Relaxed crystal structures

Au4Bi2S (I4/mmm), relaxed in r2SCAN+rVV10:
{"group": "I4/mmm", "cell": {"a": 5.322, "c": 11.221}, "sites": [["Au", "4d", 0, 0.5, 0.25], ["Au", "4e", 0, 0, 0.3445], ["Bi", "4c", 0, 0.5, 0], ["S", "2a", 0, 0, 0]]}

Au4Bi2S (Cmcm), relaxed in r2SCAN+rVV10:
{"group": "Cmcm", "cell": {"a": 3.811, "b": 39.61, "c": 4.12}, "sites": [["Au", "4c", 0, 0.0285, 0.25], ["Au", "4c", 0.5, 0.0266, 0.75], ["Au", "4c", 0.5, 0.082, 0.25], ["Au", "4c", 0, 0.0846, 0.75], ["Bi", "4c", 0, 0.1376, 0.25], ["S", "4c", 0, 0.222, 0.25], ["Bi", "4c", 0.5, 0.205, 0.75]]}

Au4Bi2S (P21/m), relaxed in r2SCAN+rVV10:
{"group": "P2_1/m", "cell": {"a": 6.571, "b": 3.934, "c": 11.976, "beta": 97.14}, "sites": [["Au", "2e", 0.1508, 0.25, -0.0269], ["Au", "2e", 0.582, 0.25, 0.0965], ["Au", "2e", 0.2928, 0.75, 0.1348], ["Au", "2e", 0.985, 1.25, 0.1946], ["Bi", "2e", 0.3867, 0.25, 0.3099], ["Bi", "2e", 0.8651, 0.75, 0.3522], ["S", "2e", 0.2254, 0.75, 0.4816]]}

Au8Bi2S (P21/m), no spin, relaxed in r2SCAN+rVV10:
{"group": "P2_1/m", "cell": {"a": 6.473, "b": 3.967, "c": 17.744, "beta": 102.79}, "sites": [["Au", "2e", 0.8616, 0.75, 0.0201], ["Au", "2e", 0.5827, 0.25, 0.0586], ["Au", "2e", 0.3034, 0.75, 0.0947], ["Au", "2e", 0.0326, 0.25, 0.1369], ["Au", "2e", 0.7487, 0.75, 0.1736], ["Au", "2e", 0.4857, 0.25, 0.2163], ["Au", "2e", 0.2103, 0.75, 0.2506], ["Au", "2e", 0.9115, 0.25, 0.2896], ["Bi", "2e", 0.3457, 0.25, 0.3693], ["Bi", "2e", 0.8308, 0.75, 0.3985], ["S", "2e", 0.2234, 0.75, 0.4861]]}

Au4Bi2S (Pm), relaxed in r2SCAN+rVV10:
{"group": "Pm", "cell": {"a": 6.658, "b": 4.101, "c": 58.128, "beta": 92}, "sites": [["Au", "1a", 0.01, 0, 0], ["Au", "1b", 0.7125, 0.5, 0.0095], ["Au", "1a", 0.4189, 0, 0.0167], ["Au", "1b", 0.1289, 0.5, 0.0304], ["Au", "1a", 0.8164, 0, 0.0427], ["Au", "1b", 0.5192, 0.5, 0.0521], ["Au", "1a", 0.2245, 0, 0.0628], ["Au", "1b", 0.9242, 0.5, 0.0746], ["Au", "1a", 0.6241, 0, 0.0856], ["Au", "1b", 0.3262, 0.5, 0.0958], ["Au", "1a", 0.0291, 0, 0.107], ["Au", "1b", 0.7297, 0.5, 0.1182], ["Au", "1a", 0.431, 0, 0.1288], ["Au", "1b", 0.1335, 0.5, 0.1397], ["Au", "1a", 0.8351, 0, 0.1508], ["Au", "1b", 0.5357, 0.5, 0.1617], ["Au", "1a", 0.2375, 0, 0.1726], ["Au", "1b", 0.9393, 0.5, 0.1835], ["Au", "1a", 0.6407, 0, 0.1943], ["Au", "1b", 0.3423, 0.5, 0.2053], ["Au", "1a", 0.044, 0, 0.2162], ["Au", "1b", 0.7451, 0.5, 0.2271], ["Au", "1a", 0.4473, 0, 0.2381], ["Au", "1b", 0.1494, 0.5, 0.249], ["Au", "1a", 0.8504, 0, 0.2598], ["Au", "1b", 0.5519, 0.5, 0.2709], ["Au", "1a", 0.2534, 0, 0.2817], ["Au", "1b", 0.9554, 0.5, 0.2926], ["Au", "1a", 0.6564, 0, 0.3035], ["Au", "1b", 0.3589, 0.5, 0.3147], ["Au", "1a", 0.0612, 0, 0.3253], ["Au", "1b", 0.7608, 0.5, 0.3362], ["Au", "1a", 0.4616, 0, 0.3474], ["Au", "1b", 0.1624, 0.5, 0.3585], ["Au", "1a", 0.8644, 0, 0.3684], ["Au", "1b", 0.5665, 0.5, 0.3802], ["Au", "1a", 0.2584, 0, 0.3911], ["Au", "1b", 0.9698, 0.5, 0.4033], ["Au", "1a", 0.6792, 0, 0.4125], ["Au", "1b", 0.3549, 0.5, 0.4235], ["Bi", "1b", 0.7401, 0.5, 0.4461], ["Bi", "1a", 0.2342, 0, 0.454], ["S", "1a", 0.5502, 0, 0.4836], ["S", "1b", 0.0649, 0.5, 0.4863], ["Bi", "1b", 0.4135, 0.5, 0.5156], ["Bi", "1a", 0.9166, 0, 0.5178], ["S", "1b", 0.7617, 0.5, 0.5426], ["S", "1a", 0.2578, 0, 0.5418], ["S", "1b", 0.1215, 0.5, 0.5893], ["S", "1a", 0.6221, 0, 0.5892], ["Bi", "1b", 0.4696, 0.5, 0.6139], ["Bi", "1a", 0.969, 0, 0.6141], ["S", "1b", 0.8229, 0.5, 0.6474], ["S", "1a", 0.3236, 0, 0.6469], ["Bi", "1b", 0.1788, 0.5, 0.6785], ["Bi", "1a", 0.6758, 0, 0.679], ["S", "1b", 0.5246, 0.5, 0.7049], ["S", "1a", 1.0253, 0, 0.7039], ["Bi", "1a", 0.3063, 0, 0.7577], ["Bi", "1a", 0.7588, 0, 0.7553], ["Bi", "1b", 0.2792, 0.5, 0.7958], ["Bi", "1b", 0.8191, 0.5, 0.7938], ["Bi", "1a", 0.3599, 0, 0.8452], ["Bi", "1a", 0.8069, 0, 0.84], ["Bi", "1b", 0.3387, 0.5, 0.8845], ["Bi", "1b", 0.8802, 0.5, 0.8813], ["Bi", "1a", 0.4208, 0, 0.9319], ["Bi", "1a", 0.8644, 0, 0.9231], ["Bi", "1b", 0.4003, 0.5, 0.9729], ["Bi", "1b", 0.9408, 0.5, 0.9664]]}

Au4Bi2S (C2/m), relaxed in r2SCAN+rVV10:
{"group": "C2/m", "cell": {"a": 147.71, "b": 4.219, "c": 5.624, "beta": 85.47}, "sites": [["S", "2c", 0, 0, 0.5], ["Bi", "4i", 0.0129, 0.5, 0.4475], ["S", "4i", 0.0152, 0.5, -0.0821], ["Bi", "4i", 0.0279, 0, -0.083], ["S", "4i", 0.0258, 0, 0.3955], ["S", "4i", 0.0409, 0.5, -0.0655], ["Bi", "4i", 0.0509, 0, 0.1575], ["S", "4i", 0.0593, 0, 0.7348], ["Bi", "4i", 0.0709, 0.5, 0.7986], ["S", "4i", 0.0628, 0.5, 0.2397], ["Bi", "4i", 0.0803, 0, 0.2393], ["Au", "4i", 0.0907, 0.5, 0.46], ["Au", "4i", 0.0901, 0.5, 0.9628], ["Bi", "4i", 0.1004, 0, 0.6948], ["Bi", "4i", 0.1089, 0.5, 0.1673], ["Au", "4i", 0.1189, 0, 0.3978], ["Au", "4i", 0.1189, 0, 0.8964], ["Bi", "4i", 0.1293, 0.5, 0.6252], ["Bi", "4i", 0.1372, 0, 0.1064], ["Au", "4i", 0.1475, 0.5, 0.3367], ["Au", "4i", 0.1474, 0.5, 0.834], ["Bi", "4i", 0.1582, 0, 0.5628], ["Bi", "4i", 0.1654, 0.5, 0.0468], ["Au", "4i", 0.176, 0, 0.2766], ["Au", "4i", 0.176, 0, 0.7716], ["Au", "4i", 0.1865, 0.5, 0.0016], ["Au", "4i", 0.1855, 0.5, 0.5039], ["Au", "4i", 0.1958, 0, 0.2348], ["Au", "4i", 0.1959, 0, 0.7311], ["Au", "4i", 0.206, 0.5, -0.0376], ["Au", "4i", 0.2057, 0.5, 0.4629], ["Au", "4i", 0.2155, 0, 0.1939], ["Au", "4i", 0.2156, 0, 0.6925], ["Au", "4i", 0.2255, 0.5, -0.0765], ["Au", "4i", 0.2254, 0.5, 0.4235], ["Au", "4i", 0.2352, 0, 0.1539], ["Au", "4i", 0.2352, 0, 0.6542], ["Au", "4i", 0.2451, 0.5, -0.1155], ["Au", "4i", 0.2451, 0.5, 0.3848]]}

Au4Bi2S (P21/m), relaxed in r2SCAN+rVV10:
{"group": "P2_1/m", "cell": {"a": 10.541, "b": 3.839, "c": 8.888, "beta": 121.03}, "sites": [["Bi", "2e", 1.0592, 0.25, 0.2658], ["S", "2e", 0.1588, 0.75, 0.0862], ["Bi", "2e", 0.377, 0.25, 0.1708], ["Au", "2e", 0.5881, 0.75, 0.1339], ["Au", "2e", 0.7446, 0.25, 0.4052], ["Au", "2e", 0.5847, 0.75, 0.4719], ["Au", "2e", 0.9031, 0.75, 0.3427]]}

Au4Bi2S (Pm), relaxed in r2SCAN+rVV10:
{"group": "Pm", "cell": {"a": 6.747, "b": 4.158, "c": 56.56, "beta": 89.25}, "sites": [["Au", "1a", 0.01, 0, 0], ["Au", "1b", 0.6259, 0.5, 0.0187], ["Au", "1a", 0.3361, 0, 0.0278], ["Au", "1b", 0.0315, 0.5, 0.0347], ["Au", "1a", 0.7354, 0, 0.0491], ["Au", "1b", 0.4141, 0.5, 0.0617], ["Au", "1a", 0.1124, 0, 0.0701], ["Au", "1b", 0.8108, 0.5, 0.0815], ["Au", "1a", 0.5042, 0, 0.0933], ["Au", "1b", 0.1933, 0.5, 0.1039], ["Au", "1a", 0.8926, 0, 0.1144], ["Au", "1b", 0.587, 0.5, 0.1257], ["Au", "1a", 0.281, 0, 0.1366], ["Au", "1b", -0.0246, 0.5, 0.1476], ["Au", "1a", 0.6717, 0, 0.1584], ["Au", "1b", 0.3661, 0.5, 0.1694], ["Au", "1a", 0.0604, 0, 0.1803], ["Au", "1b", 0.7553, 0.5, 0.1913], ["Au", "1a", 0.4504, 0, 0.2022], ["Au", "1b", 0.1457, 0.5, 0.2131], ["Au", "1a", 0.8402, 0, 0.2241], ["Au", "1b", 0.5347, 0.5, 0.235], ["Au", "1a", 0.2294, 0, 0.2459], ["Au", "1b", -0.0749, 0.5, 0.2569], ["Au", "1a", 0.6191, 0, 0.2677], ["Au", "1b", 0.3138, 0.5, 0.2788], ["Au", "1a", 0.0092, 0, 0.2897], ["Au", "1b", 0.7041, 0.5, 0.3005], ["Au", "1a", 0.3984, 0, 0.3114], ["Au", "1b", 0.0933, 0.5, 0.3227], ["Au", "1a", 0.7893, 0, 0.3333], ["Au", "1b", 0.4832, 0.5, 0.3441], ["Au", "1a", 0.176, 0, 0.3554], ["Au", "1b", -0.1298, 0.5, 0.3666], ["Au", "1a", 0.5671, 0, 0.3766], ["Au", "1b", 0.2634, 0.5, 0.3879], ["Au", "1a", -0.0546, 0, 0.3993], ["Au", "1b", 0.65, 0.5, 0.4118], ["Au", "1a", 0.3512, 0, 0.4207], ["Au", "1b", 0.0288, 0.5, 0.4316], ["Bi", "1b", 0.4037, 0.5, 0.4544], ["Bi", "1a", -0.1147, 0, 0.4606], ["S", "1a", 0.1765, 0, 0.4936], ["S", "1b", 0.6963, 0.5, 0.497], ["Bi", "1b", 0.0309, 0.5, 0.5246], ["Bi", "1a", 0.5337, 0, 0.5268], ["S", "1b", 0.3696, 0.5, 0.5535], ["S", "1a", -0.1378, 0, 0.5521], ["Bi", "1b", 0.7046, 0.5, 0.5976], ["Bi", "1a", 0.2006, 0, 0.5979], ["Bi", "1b", 0.0448, 0.5, 0.632], ["Bi", "1a", 0.545, 0, 0.6314], ["S", "1b", 0.3929, 0.5, 0.6823], ["S", "1a", -0.1077, 0, 0.6824], ["Bi", "1b", 0.7301, 0.5, 0.7079], ["Bi", "1a", 0.2304, 0, 0.7077], ["S", "1b", 0.0699, 0.5, 0.7402], ["S", "1a", 0.5695, 0, 0.7406], ["Bi", "1b", 0.4083, 0.5, 0.7728], ["Bi", "1a", -0.0904, 0, 0.7725], ["S", "1b", 0.7465, 0.5, 0.798], ["S", "1a", 0.2469, 0, 0.7987], ["Bi", "1b", 0.0844, 0.5, 0.8467], ["Bi", "1a", 0.6151, 0, 0.8499], ["Bi", "1b", 0.4227, 0.5, 0.8806], ["Bi", "1a", 0.9583, 0, 0.8831], ["Bi", "1b", 0.7692, 0.5, 0.9281], ["Bi", "1a", 0.4297, 0, 0.9356], ["Bi", "1b", 0.09, 0.5, 0.9675], ["Bi", "1a", 0.6041, 0, 0.9861]]}

Au4Bi2S (Cmmm), relaxed in r2SCAN+rVV10:
{"group": "Cmmm", "cell": {"a": 3.979, "b": 79.274, "c": 5.795}, "sites": [["Au", "4i", 0, 0.2931, 0], ["Au", "4i", 0, 0.3479, 0], ["Au", "4i", 0, 0.4033, 0], ["Au", "4i", 0, 0.443, 0], ["Au", "4i", 0, 0.4813, 0], ["Au", "4j", 0, 0.4438, 0.5], ["Au", "4j", 0, 0.4811, 0.5], ["Au", "4k", 0, 0, 0.2511], ["Au", "8n", 0, 0.0376, 0.2478], ["Au", "8n", 0, 0.0758, 0.2468], ["Bi", "4i", 0, 0.1237, 0], ["Bi", "4i", 0, 0.1798, 0], ["Bi", "4i", 0, 0.2335, 0], ["Bi", "4j", 0, 0.2922, 0.5], ["Bi", "4j", 0, 0.3475, 0.5], ["Bi", "4j", 0, 0.4038, 0.5], ["S", "4j", 0, 0.1284, 0.5], ["S", "4j", 0, 0.1798, 0.5], ["S", "4j", 0, 0.2313, 0.5]]}

AuBi2S (P4/mmm), no spin, relaxed in r2SCAN+rVV10:
{"group": "P4/mmm", "cell": {"a": 4.142, "c": 5.776}, "sites": [["Bi", "1a", 0, 0, 0], ["Bi", "1d", 0.5, 0.5, 0.5], ["S", "1b", 0, 0, 0.5], ["Au", "1c", 0.5, 0.5, 0]]}

Bi5Au2S3 (Cmmm), no spin, relaxed in r2SCAN+rVV10:
{"group": "Cmmm", "cell": {"a": 4.04, "b": 22.036, "c": 5.761}, "sites": [["Bi", "2a", 0, 0, 0], ["S", "2d", 0, 0, 0.5], ["Au", "4i", 0, 0.4029, 0], ["Bi", "4j", 0, 0.4005, 0.5], ["Bi", "4i", 0, 0.192, 0], ["S", "4j", 0, 0.1833, 0.5]]}
